Relaxed structures: NiTl on amorphous HfO2

The learned potential PET-MAD made the oxide and the electrode by melting and quenching. DFT then relaxed the atoms toward forces of 0.1 eV/Å.

A periodic stack of oxide and electrode (Hf42Ni31O84Tl30), relaxed in r2SCAN:
187
Lattice="10.5 0 0 0 10.5 0 0 0 27.4104" pbc="T T T"
O 8.732 3.489 0.042
Hf 5.278 0.561 0.271
O 1.097 2.576 0.752
O 6.809 9.603 0.77
Hf 6.76 7.459 0.885
O 10.481 8.144 1.039
O 5.401 6.069 1.399
O 8.863 1.188 1.471
O 3.24 4.676 1.498
O 0.446 5.051 1.47
O 2.999 7.26 1.533
O 1.671 10.285 1.609
O 4.435 9.902 1.729
Hf 10.156 10.057 1.836
O 5.855 1.536 2.063
O 8.35 6.809 2.138
Hf 1.779 3.617 2.373
Hf 10.306 6.644 2.436
Hf 2.895 9.069 2.627
O 6.329 8.054 2.826
Hf 4.133 5.858 2.937
Hf 6.606 10.053 2.873
O 8.659 9.259 3.003
Hf 8.919 2.283 3.245
O 2.78 2.118 3.354
O 1.008 8.009 3.444
O 10.357 0.691 3.548
Hf 4.778 2.126 3.641
O 0.181 3.375 3.612
O 5.077 4.193 3.682
O 2.367 5.088 3.928
O 3.938 7.629 3.989
O 7.67 0.997 4.069
O 7.831 3.787 4.065
O 5.057 0.191 4.216
Hf 7.908 7.538 4.155
O 9.493 6.054 4.266
O 2.271 10.02 4.47
Hf 1.259 1.413 4.896
O 7.066 9.277 4.993
O 6.334 6.474 5.066
O 9.685 2.159 5.446
Hf 6.267 4.349 5.434
Hf 9.476 4.297 5.438
O 9.527 8.46 5.42
Hf 1.086 8.587 5.358
Hf 8.919 10.472 5.421
O 5.585 2.37 5.556
O 2.222 2.862 5.917
Hf 2.353 4.833 5.893
Hf 4.496 7.357 5.859
Hf 5.917 0.165 6.077
O 2.414 7.235 6.168
O 0.458 10.456 6.159
O 4.361 5.287 6.284
O 0.492 5.006 6.531
O 7.896 4.552 6.572
O 4.962 9.03 6.763
O 7.703 0.399 6.892
Tl 3.621 0.923 8.299
Tl 0.524 0.562 8.844
Tl 9.664 5.94 8.846
Tl 6.241 2.199 9.786
Tl 6.353 8.506 9.986
Tl 9.477 3.114 10.389
Tl 1.25 8.244 10.367
Tl 2.185 2.494 10.787
Tl 8.608 10.46 10.781
Tl 4.322 0.264 11.377
Tl 4.434 4.483 11.359
Tl 7.212 5.842 11.362
Tl 1.272 5.404 11.662
Ni 7.227 3.231 12.06
Tl 3.934 7.633 12.159
Ni 6.731 0.955 12.415
Tl 0.83 0.126 12.581
Ni 9.296 4.453 12.713
Ni 9.043 1.843 12.775
Tl 9.55 7.314 12.945
Ni 5.942 9.237 12.922
Ni 0.761 2.786 13.088
Ni 3.015 1.648 13.333
Ni 1.456 8.228 13.345
Ni 5.179 2.968 13.448
Ni 2.926 4.005 13.678
Ni 4.998 5.768 13.714
Ni 7.006 7.216 13.725
Ni 3.342 9.763 13.684
Ni 7.084 4.622 13.921
Ni 5.146 0.733 14.214
Ni 2.637 6.338 14.159
Ni 0.68 4.867 14.265
Tl 8.127 10.008 14.262
Ni 7.262 2.241 14.358
Ni 9.384 3.337 14.732
Ni 10.12 1.084 14.818
Ni 8.917 5.673 14.951
Ni 0.06 9.213 15.179
Ni 0.615 6.929 15.37
Tl 5.246 8.691 15.381
Ni 3.603 2.5 15.461
Ni 1.171 2.823 15.465
Ni 5.169 4.246 15.454
Ni 2.522 8.332 15.502
Tl 2.063 0.369 15.741
Ni 6.614 6.147 15.777
Ni 2.589 4.693 15.95
Ni 4.192 6.457 15.964
Ni 7.523 3.926 16.192
Tl 5.867 1.76 16.632
Tl 8.681 7.725 16.558
Tl 10.473 4.842 17.023
Tl 9.178 1.887 17.153
Tl 2.185 7.018 17.812
Tl 4.679 4.77 17.926
Tl 2.238 2.768 18.012
Tl 0.107 9.722 18.06
Tl 4.126 10.108 18.129
Tl 7.738 4.243 18.939
Tl 6.179 7.531 18.956
O 5.604 1.988 20.17
O 8.408 0.459 20.553
Hf 4.292 3.355 20.616
O 0.105 5.571 20.914
O 5.889 9.431 20.888
O 2.972 4.947 21.081
O 7.704 7.087 21.133
O 5.016 7.005 21.25
Hf 6.594 0.694 21.303
Hf 1.202 3.992 21.317
Hf 10.094 0.456 21.51
O 2.853 2.387 21.597
O 10.392 2.453 21.643
O 1.587 10.355 21.845
O 5.356 4.36 22.037
Hf 9.276 6.444 22.068
O 9.909 8.847 22.184
Hf 6.358 8.09 22.281
Hf 4.005 6.005 22.545
O 7.325 2.042 22.734
O 8.7 4.557 22.748
O 4.997 0.892 22.909
Hf 3.055 0.87 22.993
O 2.245 6.844 23.002
Hf 1.323 8.624 22.984
Hf 6.849 3.88 23.245
O 7.135 9.925 23.197
O 1.04 4.038 23.298
O 9.7 0.771 23.432
O 7.989 7.474 23.703
O 3.059 9.45 23.708
Hf 9.825 2.87 23.793
O 10.423 6.757 23.792
O 4.982 7.516 23.815
O 3.459 4.811 24.201
Hf 8.934 9.335 24.186
Hf 6.508 1.022 24.527
Hf 1.476 5.618 24.633
O 0.515 9.241 24.649
O 5.543 2.922 24.671
O 2.575 1.713 24.761
O 7.075 5.146 24.79
O 8.07 2.722 24.967
O 9.958 4.553 25.129
Hf 8.781 6.354 25.305
Hf 4.073 8.618 25.324
O 8.086 0.125 25.491
Hf 3.736 3.309 25.547
O 5.202 10.312 25.668
O 0.081 2.185 25.822
O 2.593 7.129 25.845
O 9.123 8.239 25.939
O 2.122 4.417 26.308
O 0.251 6.313 26.418
Hf 6.929 4.028 26.45
O 2.433 9.632 26.459
Hf 0.67 8.357 26.558
O 4.942 4.471 26.741
Hf 1.733 1.008 26.793
Hf 8.828 1.455 26.825
O 6.672 1.858 26.842
O 5.076 7.594 26.811
O 7.664 5.989 27.022
O 3.643 1.759 27.145
Hf 0.147 4.138 27.053
O 10.376 10.454 27.151
Hf 3.758 6.105 27.397

A periodic stack of oxide and electrode (Hf42Ni31O84Tl30), relaxed in r2SCAN:
187
Lattice="10.5 0 0 0 10.5 0 0 0 27.0758" pbc="T T T"
O 6.986 8.812 0.021
O 4.805 1.078 0.211
O 9.548 7.875 0.248
Hf 7.72 0.149 0.368
O 7.345 2.14 0.672
O 1.22 5.736 0.916
Hf 2.691 7.41 0.901
O 3.932 9.084 1.009
O 4.77 3.316 1.399
O 9.392 10.296 1.45
O 2.562 1.287 1.574
O 9.852 3.251 1.63
Hf 5.664 8.278 1.693
O 7.325 7.092 1.766
Hf 0.469 1.375 1.893
O 4.285 6.551 1.886
O 1.475 8.358 2.107
O 6.452 10.171 2.122
Hf 4.518 1.38 2.292
O 6.753 4.691 2.306
Hf 10.009 8.303 2.319
Hf 7.866 3.025 2.555
Hf 0.424 4.747 2.615
O 9.574 6.287 2.641
Hf 4.578 4.731 2.786
O 2.507 4.818 3.123
O 0.717 0.105 3.414
O 6.398 1.852 3.38
O 0.857 2.756 3.532
O 8.948 1.496 3.56
Hf 7.522 6.218 3.594
O 3.775 0.105 3.689
O 3.965 2.785 3.847
O 5.951 7.887 3.77
O 8.605 8.779 3.75
Hf 7.477 0.066 4.006
O 8.506 4.299 4.074
O 0.549 7.925 4.335
O 5.637 5.237 4.468
Hf 2.107 9.551 4.501
O 3.136 7.746 4.732
Hf 2.296 3.506 4.811
O 0.566 5.031 4.799
Hf 10.389 1.214 5.112
O 8.567 6.625 5.346
O 5.947 10.317 5.297
Hf 4.277 1.165 5.526
O 2.189 1.614 5.528
Hf 1.659 6.54 5.548
Hf 4.936 8.406 5.469
O 8.773 10.47 5.645
Hf 9.593 8.478 5.71
O 0.689 9.94 5.92
Hf 9.056 4.628 5.956
O 3.037 5.051 5.984
O 9.948 2.839 6.143
O 3.506 9.838 6.095
O 4.73 2.899 6.421
Hf 5.302 4.879 6.397
O 7.245 4.481 6.723
O 5.26 6.928 6.665
O 0.388 7.263 6.82
Tl 7.145 1.63 7.703
Tl 7.762 7.93 8.44
Tl 1.67 10.259 8.661
Tl 0.47 5.232 8.931
Tl 4.982 10.047 9.034
Tl 9.967 2.154 9.172
Tl 3.012 7.339 9.46
Tl 5.652 5.7 10.133
Tl 3.226 2.373 10.282
Tl 8.305 10.276 10.573
Tl 10.287 7.97 10.707
Tl 6.804 2.599 10.795
Ni 7.703 7.238 10.982
Ni 5.652 8.616 11.133
Tl 9.086 4.989 11.405
Ni 4.399 0.272 11.509
Tl 2.335 4.974 11.668
Tl 2.262 9.374 11.919
Tl 0.408 1.488 12.209
Ni 3.788 7.177 12.256
Ni 6.454 0.345 12.357
Ni 4.879 2.614 12.584
Ni 6.065 6.769 12.681
Ni 8.864 2.839 12.795
Ni 7.493 8.776 12.763
Ni 2.848 1.389 12.867
Ni 6.816 4.302 12.874
Ni 8.753 0.327 13.259
Ni 4.523 4.983 13.28
Ni 4.992 9.107 13.307
Ni 8.283 6.517 13.46
Ni 7.001 2.021 13.859
Tl 0.364 7.215 13.867
Ni 0.461 9.897 13.972
Ni 4.816 0.908 14.231
Ni 2.469 5.784 14.245
Ni 3.065 3.293 14.309
Tl 0.346 3.977 14.435
Ni 2.638 8.496 14.366
Ni 4.488 7.069 14.537
Ni 8.931 8.821 14.619
Ni 6.85 10.261 14.691
Ni 5.404 3.298 14.824
Ni 8.237 4.049 14.797
Ni 6.348 5.556 14.842
Ni 6.663 7.919 14.804
Tl 2.372 0.571 15.313
Ni 4.717 9.284 15.637
Tl 8.855 1.444 15.798
Ni 4.217 5.058 15.8
Tl 8.561 6.507 16.126
Ni 5.538 7.009 16.694
Tl 2.861 7.225 16.733
Tl 0.131 9.221 16.787
Tl 4.918 1.239 17.005
Tl 2.251 3.813 16.997
Tl 6.659 3.891 17.116
Tl 7.086 9.286 17.22
Tl 10.018 4.915 18.269
Tl 6.496 6.397 19.068
Tl 2.437 8.852 19.659
O 2.192 2.609 20.287
O 7.258 10.206 20.408
O 9.263 2.679 20.454
Hf 4.026 1.982 20.626
O 6.002 2.503 20.739
O 4.141 0.104 20.925
O 4.973 7.915 20.984
Hf 7.759 1.476 21.134
O 0.788 0.303 21.18
O 5.235 4.951 21.192
Hf 0.601 2.277 21.344
Hf 8.775 4.691 21.29
O 7.792 6.421 21.34
O 2.447 6.185 21.399
O 0.215 4.632 21.491
Hf 5.784 9.641 21.543
Hf 4.242 6.415 22.038
O 10.006 7.786 21.982
O 7.775 3.393 22.504
O 9.155 0.83 22.617
O 3.953 2.504 22.575
Hf 5.689 3.657 22.601
Hf 0.862 6.279 22.565
Hf 0.204 9.606 22.637
O 6.509 0.853 22.7
O 1.891 8.299 22.873
Hf 8.223 7.403 23.074
O 6.551 8.691 23.198
O 1.141 2.419 23.289
O 9.195 5.561 23.363
O 4.086 4.795 23.511
O 6.445 5.297 23.783
O 1.627 5.167 24.038
O 4.419 7.309 24.022
O 9.188 9.031 24.024
Hf 7.835 1.138 24.233
Hf 2.759 3.354 24.207
O 0.935 10.236 24.451
O 6.558 2.753 24.742
Hf 8.079 4.384 24.701
Hf 2.622 8.15 24.735
O 9.17 2.684 24.783
O 0.559 7.322 24.919
O 7.584 7.272 25.058
Hf 0.446 1.705 25.214
Hf 5.914 8.751 25.206
O 2.703 1.583 25.312
Hf 4.959 5.647 25.277
O 4.011 9.531 25.313
O 6.645 0.132 25.5
O 9.124 0.379 25.84
O 1.147 3.523 25.825
O 4.141 3.868 25.818
Hf 10.268 9.071 25.806
Hf 0.811 5.485 25.989
O 2.875 6.498 26.054
O 9.257 5.332 26.158
O 6.693 4.811 26.352
O 1.803 8.884 26.548
O 5.483 7.135 26.58
Hf 5.647 2.82 26.669
Hf 2.925 0.25 26.795
Hf 7.801 6.659 26.928
O 0.836 0.772 26.995

A periodic stack of oxide and electrode (Hf42Ni31O84Tl30), relaxed in r2SCAN:
187
Lattice="10.5 0 0 0 10.5 0 0 0 26.998" pbc="T T T"
O 6.997 0.997 0.076
O 1.645 0.796 0.217
Hf 1.484 4.138 0.257
Hf 3.284 10.079 0.266
O 8.344 3.078 0.813
Hf 6.491 9.66 0.926
O 10.112 6.12 1.133
O 2.287 5.908 1.207
O 7.558 5.536 1.295
O 4.662 0.443 1.447
O 5.491 2.977 1.484
O 0.274 3.137 1.47
O 3.108 3.536 1.475
O 4.856 6.23 1.537
Hf 0.171 0.834 1.608
O 7.873 8.052 1.608
O 10.461 9.262 1.666
Hf 7.131 1.923 1.942
Hf 1.071 7.592 1.933
O 2.81 8.946 1.916
O 7.976 0.051 2.146
Hf 9.181 4.441 2.121
O 1.938 1.006 2.622
O 5.652 8.679 2.558
Hf 6.61 6.736 2.682
Hf 3.995 1.997 2.857
Hf 3.58 5.298 2.917
O 8.629 2.563 3.271
Hf 8.882 9.152 3.329
O 2.565 7.121 3.446
O 5.95 1.513 3.578
O 10.248 0.29 3.716
O 10.343 4.894 3.709
O 7.647 5.054 3.714
Hf 3.969 8.762 3.669
O 10.402 7.635 3.752
O 4.581 3.787 3.855
O 3.873 0.257 4.131
O 5.034 6.578 4.093
O 7.835 7.619 4.156
O 2.473 2.516 4.522
Hf 1.677 0.592 4.574
O 2.441 5.081 4.72
Hf 9.179 6.188 4.896
O 7.934 10.331 4.854
Hf 8.937 1.598 4.982
O 2.107 9.108 4.987
Hf 5.812 0.499 5.322
Hf 1.9 7.069 5.414
O 5.321 8.932 5.378
Hf 0.763 3.894 5.452
Hf 7.072 4.14 5.473
O 0.32 1.813 5.667
O 9.12 3.894 5.725
O 7.188 2.135 5.879
Hf 3.731 3.556 5.895
O 0.315 6.012 6.092
Hf 5.485 6.977 6.097
O 4.567 1.797 6.187
O 7.522 6.021 6.173
O 5.32 4.821 6.261
O 3.545 7.002 6.453
O 2.035 3.767 6.928
Tl 9.889 8.504 8.163
Tl 5.721 0.166 8.523
Tl 2.07 0.192 8.702
Tl 4.149 3.205 9.02
Tl 6.66 7.656 9.007
Tl 0.466 2.789 9.276
Tl 9.686 5.404 9.471
Tl 8.534 0.48 9.675
Tl 1.968 7.774 9.864
Ni 4.12 0.83 10.41
Ni 8.625 7.391 10.703
Tl 6.338 5.082 10.897
Ni 10.26 9.287 10.908
Ni 2.388 2.264 11.129
Tl 2.443 5.077 11.284
Ni 7.132 9.128 11.26
Ni 0.229 1.083 11.387
Ni 6.225 0.919 11.54
Ni 4.75 2.955 11.509
Tl 4.561 8.905 11.479
Ni 2.166 10.136 11.557
Ni 0.181 7.138 11.787
Tl 8.15 2.78 11.974
Ni 8.916 5.323 12.064
Ni 0.423 3.291 12.243
Ni 8.671 0.236 12.325
Ni 7.066 7.027 12.622
Ni 2.496 7.504 12.627
Ni 4.003 1.055 12.739
Ni 8.979 8.446 12.847
Ni 3.047 3.396 13.198
Ni 0.617 5.412 13.184
Ni 0.321 9.91 13.153
Ni 1.704 1.422 13.273
Tl 4.717 6.223 13.521
Ni 9.963 1.644 13.802
Tl 6.672 9.865 13.848
Ni 7.215 4.908 13.927
Tl 5.537 2.938 14.071
Ni 9.439 4.013 14.102
Ni 9.067 6.446 14.11
Ni 0.643 7.671 14.143
Tl 2.77 9.616 14.314
Ni 2.459 5.602 14.479
Ni 1.183 3.447 14.641
Ni 3.329 1.686 14.989
Ni 0.297 5.623 15.535
Tl 6.887 7.174 15.526
Tl 9.566 9.334 15.547
Tl 8.131 2.128 15.649
Ni 8.547 5.048 16.05
Tl 0.954 1.303 16.225
Tl 3.443 4.007 16.277
Tl 5.332 0.416 16.41
Tl 2.061 7.362 16.405
Tl 0.181 3.976 17.578
Tl 6.574 4.231 17.587
Tl 9.341 7.005 17.75
Tl 4.657 6.972 18.045
Tl 2.714 10.029 18.118
Tl 9.293 10.172 19.001
O 4.608 4.379 20.537
O 1.447 6.628 20.481
O 4.314 7.832 20.617
O 1.267 10.06 20.595
O 1.765 2.979 20.811
O 9.806 4.7 20.944
O 7.019 6.303 20.868
O 7.083 2.869 21.115
Hf 1.248 4.817 21.314
O 6.679 9.589 21.335
O 9.546 8.356 21.378
Hf 4.845 6.102 21.514
Hf 1.044 8.241 21.481
Hf 1.22 1.275 21.624
Hf 7.989 4.688 21.601
O 4.057 0.927 21.667
Hf 5.058 2.864 21.752
Hf 4.713 9.403 21.798
O 9.786 1.362 21.882
Hf 7.711 7.986 21.953
O 3.121 5.602 22.523
Hf 7.922 1.651 22.633
O 2.694 8.956 22.661
O 5.964 4.713 22.799
O 5.684 7.528 22.865
O 5.976 1.709 23.233
O 8.437 6.037 23.17
O 0.873 4.545 23.297
O 0.749 7.353 23.392
O 1.887 1.417 23.503
O 3.857 3.139 23.457
O 8.254 3.434 23.474
O 7.766 8.743 23.833
O 5.03 9.85 23.805
Hf 4.009 1.101 24.019
Hf 2.75 4.637 24.246
O 8.363 0.855 24.448
Hf 10.205 5.895 24.414
Hf 7.029 4.912 24.526
Hf 2.066 8.493 24.539
O 0.4 9.878 24.561
Hf 5.859 8.295 24.768
O 3.822 7.38 24.861
Hf 9.043 9.568 25.209
O 2.826 10.269 25.204
Hf 0.973 1.261 25.356
O 10.303 2.852 25.643
O 1.351 5.509 25.631
O 6.54 6.52 25.647
O 9.714 7.592 25.614
O 6.482 3.424 25.725
O 8.765 5.13 25.687
O 2.416 3.019 25.819
O 4.496 1.403 25.934
O 4.03 5.002 25.95
Hf 8.356 2.281 25.974
O 7.424 8.831 26.307
O 9.664 0.597 26.654
Hf 4.66 3.172 26.708
O 2.133 8.157 26.69
O 4.894 8.717 26.774
Hf 3.732 6.843 26.868
Hf 8.326 6.822 26.919

A periodic stack of oxide and electrode (Hf42Ni31O84Tl30), relaxed in r2SCAN:
187
Lattice="10.5 0 0 0 10.5 0 0 0 26.8685" pbc="T T T"
O 8.873 8.44 0.163
O 4.872 0.75 0.343
Hf 3.132 2.213 0.527
Hf 3.096 7.4 0.478
Hf 7.132 7.362 0.659
O 1.201 1.525 0.897
O 7.335 0.087 1.068
O 8.912 6.173 1.112
O 8.815 2.963 1.207
O 3.994 5.685 1.15
O 2.851 9.37 1.202
O 1.28 6.72 1.399
O 5.093 7.93 1.355
Hf 6.705 2.018 1.512
O 4.87 3.115 1.649
O 6.541 5.485 1.606
Hf 4.843 9.92 1.843
O 0.473 9.667 1.914
Hf 8.971 9.604 2.149
O 2.352 3.788 2.226
Hf 8.444 4.661 2.327
O 3.276 1.2 2.411
O 7.373 8.265 2.505
O 5.813 0.797 3.034
Hf 1.609 5.538 2.957
Hf 5.122 5.904 3.032
O 7.221 3.162 3.093
O 10.276 4.433 3.236
Hf 1.896 10.37 3.167
O 8.809 0.596 3.373
O 3.262 6.608 3.461
Hf 3.603 2.909 3.589
O 3.956 9.595 3.655
O 9.418 8.385 3.87
O 7.556 5.571 4.025
O 1.094 1.458 4.108
O 5.047 4.267 4.242
O 5.498 7.318 4.432
Hf 7.528 7.691 4.487
Hf 0.253 3.138 4.69
O 0.949 6.467 4.72
O 2.149 4.107 4.804
O 1.746 9.041 4.761
Hf 5.216 0.299 4.993
O 3.823 1.692 5.128
Hf 6.977 3.645 5.098
Hf 3.627 8.033 5.095
O 7.035 9.602 5.119
O 8.886 2.651 5.189
Hf 8.422 0.61 5.27
O 6.575 1.716 5.648
Hf 0.002 8.246 5.571
O 8.648 7.202 6.104
O 4.394 9.458 6.246
O 9.832 10.04 6.152
O 10.487 4.344 6.411
Hf 1.751 5.551 6.356
O 3.304 6.695 6.498
O 7.484 4.603 6.771
Hf 9.125 5.597 7.229
O 0.44 6.943 7.188
Tl 4.077 3.182 7.75
Tl 2.303 10.18 7.727
Tl 7.566 0.002 8.452
Tl 9.724 2.413 9.032
Ni 10.43 6.599 9.154
Tl 1.613 4.503 9.328
Tl 6.652 3.178 9.546
Tl 8.127 7.6 9.912
Tl 2.105 7.688 10.12
Tl 4.793 9.225 10.145
Tl 2.812 1.445 10.242
Ni 9.729 4.744 10.52
Tl 4.339 5.065 10.761
Tl 10.042 10.471 10.913
Ni 7.134 9.913 11.028
Ni 0.773 2.92 11.316
Ni 8.558 2.733 11.514
Tl 7.544 5.194 11.904
Ni 3.941 7.418 11.943
Ni 6.337 7.763 11.931
Tl 5.639 1.471 12.024
Ni 1.66 5.006 12.087
Tl 10.427 6.987 12.218
Ni 3.312 3.021 12.291
Ni 1.67 1.076 12.571
Ni 8.501 8.749 12.566
Ni 8.117 0.703 12.883
Ni 9.916 4.249 12.925
Ni 10.084 1.932 13.165
Ni 5.497 5.941 13.172
Tl 2.574 9.286 13.305
Ni 6.298 9.674 13.311
Ni 10.276 10.03 13.559
Ni 1.488 3.274 13.747
Ni 8.068 3.01 13.916
Tl 3.068 6.005 14.089
Ni 4.792 8.044 14.059
Ni 7.145 7.533 14.21
Tl 5.494 3.672 14.28
Ni 0.625 5.482 14.514
Ni 9.548 7.827 14.556
Ni 6.595 1.181 14.697
Tl 3.513 1.537 14.776
Ni 8.078 9.658 14.839
Ni 0.976 1.115 14.914
Ni 9.03 1.196 15.191
Tl 8.552 5.431 15.169
Ni 10.143 3.309 15.294
Ni 10.334 9.741 15.924
Ni 2.331 9.82 16.04
Tl 5.294 9.785 16.028
Tl 5.698 6.47 16.194
Tl 0.962 7.389 16.237
Tl 2.039 4.056 16.505
Tl 7.451 2.577 16.878
Tl 8.311 8.551 17.316
Tl 0.12 1.5 17.395
Tl 3.336 7.714 18.137
Ni 1.033 9.405 18.06
Tl 3.122 0.778 18.35
Tl 5.209 4.245 18.619
O 8.984 1.379 19.725
O 0.349 8.812 19.798
Hf 10.435 0.196 20.349
O 5.541 2.312 20.519
O 7.821 4.038 20.694
Hf 7.481 2.165 20.787
O 3.86 8.331 20.812
O 1.655 6.153 20.855
O 5.707 5.885 21.051
Hf 0.028 7.353 21.22
O 8.43 7.509 21.245
O 3.268 4.266 21.253
Hf 3.823 6.391 21.265
O 6.331 10.041 21.34
O 3.31 0.916 21.533
O 9.147 10.122 21.716
Hf 7.578 5.677 21.843
Hf 1.279 4.361 21.948
O 0.795 0.927 22.027
Hf 4.309 2.688 22.032
O 9.874 5.498 21.992
Hf 4.434 9.802 21.983
Hf 7.56 8.994 22.477
O 7.783 1.846 22.737
O 0.726 8.126 22.796
O 10.4 3.162 22.88
O 3.747 6.862 23.189
O 6.93 7.12 23.241
Hf 9.661 1.129 23.306
O 2.548 3.01 23.347
O 5.503 3.494 23.347
O 2.864 9.474 23.508
Hf 2.273 0.908 23.566
O 1.458 5.376 23.602
O 5.55 9.15 23.637
O 4.418 1.055 23.666
O 7.824 4.595 23.65
O 8.565 9.905 24.073
Hf 9.713 4.738 24.152
Hf 2.029 7.645 24.194
Hf 6.957 2.767 24.467
Hf 5.483 7.21 24.632
O 0.58 0.686 24.712
O 9.832 6.678 24.704
O 9.052 2.482 24.962
Hf 2.755 4.396 24.974
O 6.585 0.862 25.2
O 4.436 5.535 25.23
Hf 4.766 10.341 25.243
O 3.851 8.253 25.602
O 2.834 0.61 25.776
O 2.031 6.189 25.863
O 4.135 3.231 25.972
O 6.621 6.148 26.009
O 1.113 8.417 25.964
O 6.414 8.733 26.005
Hf 7.99 10.075 25.966
O 1.662 3.272 26.171
O 10.071 4.63 26.174
O 6.74 3.189 26.517
Hf 10.372 6.676 26.584
Hf 10.204 2.594 26.695
Hf 1.11 10.272 26.728
O 9.639 0.461 26.807
Hf 5.366 4.651 26.842

A periodic stack of oxide and electrode (Hf42Ni31O84Tl30), relaxed in r2SCAN:
187
Lattice="10.5 0 0 0 10.5 0 0 0 27.4332" pbc="T T T"
Hf 6.377 3.931 0.025
Hf 1.544 1.345 0.211
O 8.262 5.179 0.521
Hf 0.298 8.53 0.571
Hf 8.201 1.092 0.679
O 10.084 2.013 0.731
O 6.237 2.014 1.033
O 1.658 10.019 1.126
O 0.316 4.599 1.329
O 9.422 9.851 1.276
O 1.877 7.59 1.546
O 7.264 7.264 1.659
O 4.391 9.503 1.744
O 2.784 5.248 1.79
O 6.083 4.614 1.949
O 7.095 10.141 1.877
O 9.967 7.327 2.033
O 1.721 2.204 2.133
O 8.266 3.03 2.245
Hf 10.274 3.072 2.647
Hf 7.896 5.401 2.569
Hf 1.159 5.983 2.67
Hf 8.428 8.625 2.721
Hf 2.662 9.05 2.748
O 4.459 1.345 3.046
Hf 6.089 2.83 2.973
Hf 5.671 10.24 3.271
O 9.769 4.962 3.551
O 1.877 0.097 3.825
Hf 2.763 2.186 3.792
O 1.567 3.995 4.02
O 8.184 6.816 4.012
O 1.83 7.544 4.092
O 6.829 1.358 4.198
O 9.792 1.904 4.216
O 4.477 3.494 4.17
O 4.259 9.037 4.211
O 9.505 9.441 4.28
O 7.242 4.152 4.396
O 6.899 8.977 4.356
Hf 0.3 0.348 5.104
Hf 9.058 5.698 5.457
O 1.691 1.94 5.594
Hf 8.044 2.393 5.567
O 5.656 6.166 5.724
Hf 5.141 8.046 5.757
Hf 5.153 4.279 5.852
O 0.586 5.875 5.88
Hf 1.324 3.916 6.044
Hf 8.193 9.143 5.978
Hf 1.553 7.685 6.069
O 9.499 3.786 6.189
O 8.835 0.59 6.321
O 0.738 9.407 6.428
O 3.22 4.301 6.465
O 8.938 7.389 6.529
O 3.386 7.85 6.65
O 6.477 3.023 6.655
O 6.416 9.008 6.888
Tl 1.917 2.429 8.995
Tl 2.166 5.7 9.108
Tl 9.261 1.269 9.155
Tl 5.129 7.66 9.333
Tl 8.673 4.625 9.439
Tl 0.237 8.304 9.845
Tl 4.144 0.57 10.396
Tl 7.426 9.806 10.655
Tl 4.832 4.913 10.988
Tl 6.919 2.545 11.286
Tl 0.912 0.48 11.362
Tl 7.58 6.575 11.666
Ni 5.159 8.941 11.696
Tl 2.22 3.44 11.919
Tl 0.211 5.817 11.872
Tl 2.863 7.778 11.874
Ni 5.732 0.498 12.749
Ni 3.206 0.978 12.925
Ni 4.843 2.766 12.872
Tl 9.468 3.022 12.858
Ni 8.143 0.518 13.083
Ni 5.338 6.946 13.085
Tl 9.677 8.904 13.109
Ni 6.975 8.83 13.243
Ni 6.399 4.629 13.354
Ni 1.772 9.687 13.523
Ni 4.024 4.897 13.567
Ni 0.865 1.431 13.907
Ni 1.156 7.443 13.925
Ni 4.197 9.433 13.906
Ni 1.706 5.097 14.084
Ni 6.845 2.239 14.165
Ni 2.909 2.879 14.412
Ni 7.419 6.647 14.351
Ni 3.436 6.997 14.495
Ni 4.694 1.256 14.827
Ni 6.557 10.414 14.97
Tl 9.817 6.037 15.09
Ni 5.725 8.149 15.228
Ni 2.553 0.572 15.322
Ni 5.122 3.498 15.25
Ni 5.409 5.842 15.358
Ni 0.316 10.024 15.428
Tl 8.936 1.29 15.617
Ni 2.343 8.766 15.712
Tl 7.595 4.223 15.87
Ni 3.295 4.857 15.925
Tl 0.843 3.24 16.002
Tl 8.32 8.706 16.001
Ni 1.703 6.514 16.094
Ni 4.441 9.794 16.302
Ni 3.449 2.451 16.705
Ni 3.968 7.28 16.724
Tl 5.965 1.281 17.408
Tl 0.424 8.347 17.636
Tl 5.086 4.509 17.945
Tl 2.48 0.213 17.976
Tl 6.037 8.197 18.035
Tl 9.741 5.312 18.525
Tl 2.096 3.464 18.836
Tl 3.024 6.677 19.131
O 7.482 5.339 20.008
O 2.967 2.009 20.822
O 0.627 6.363 20.856
Hf 7.294 7.066 20.944
O 5.332 7.268 21.112
O 9.613 3.895 21.201
O 8.962 8.246 21.176
Hf 2.196 0.23 21.263
O 7.747 1.668 21.268
O 2.431 8.656 21.343
O 0.183 10.187 21.289
Hf 7.662 3.79 21.42
O 6.756 9.682 21.539
O 4.265 10.384 21.457
O 5.569 3.11 21.569
Hf 0.439 8.129 21.662
Hf 0.774 4.644 21.843
Hf 5.925 1.025 22.033
O 2.949 4.998 22.059
Hf 8.653 10.298 22.078
Hf 4.431 8.552 22.217
Hf 3.656 3.112 22.299
O 7.514 5.874 22.505
O 1.444 2.86 22.686
O 2.006 0.217 23.314
O 7.821 3.593 23.443
O 9.556 1.177 23.47
O 4.516 1.674 23.504
O 7.09 0.738 23.67
O 0.85 5.577 23.674
O 0.579 8.176 23.663
O 8.628 9.167 23.716
O 3.228 7.744 23.816
O 5.039 5.9 23.947
O 5.419 8.977 23.948
Hf 2.938 5.622 24.009
Hf 0.74 1.748 24.161
O 3.283 3.68 24.439
Hf 6.963 5.301 24.353
Hf 8.117 2.15 24.848
Hf 2.005 9.248 24.796
Hf 7.172 9.549 24.945
O 7.069 7.36 24.968
Hf 10.322 6.838 25.146
O 10.006 2.942 25.221
O 6.238 3.366 25.305
Hf 4.91 7.454 25.369
Hf 4.505 2.313 25.473
O 8.764 5.476 25.468
O 1.151 0.45 25.772
O 5.716 0.678 25.874
O 3.341 6.181 25.99
O 3.632 9.054 26.062
O 8.25 0.396 26.211
O 1.102 8.147 26.152
O 0.726 5.601 26.415
O 6.045 5.753 26.484
O 9.237 7.902 26.632
O 8.088 2.891 26.841
O 1.547 3.207 26.822
O 6.125 8.63 26.779
Hf 9.926 4.073 26.937
O 3.478 1.217 26.992
O 4.342 3.715 27.1
Hf 7.551 6.975 27.102
Hf 2.642 4.826 27.337
Hf 4.737 10.14 27.272
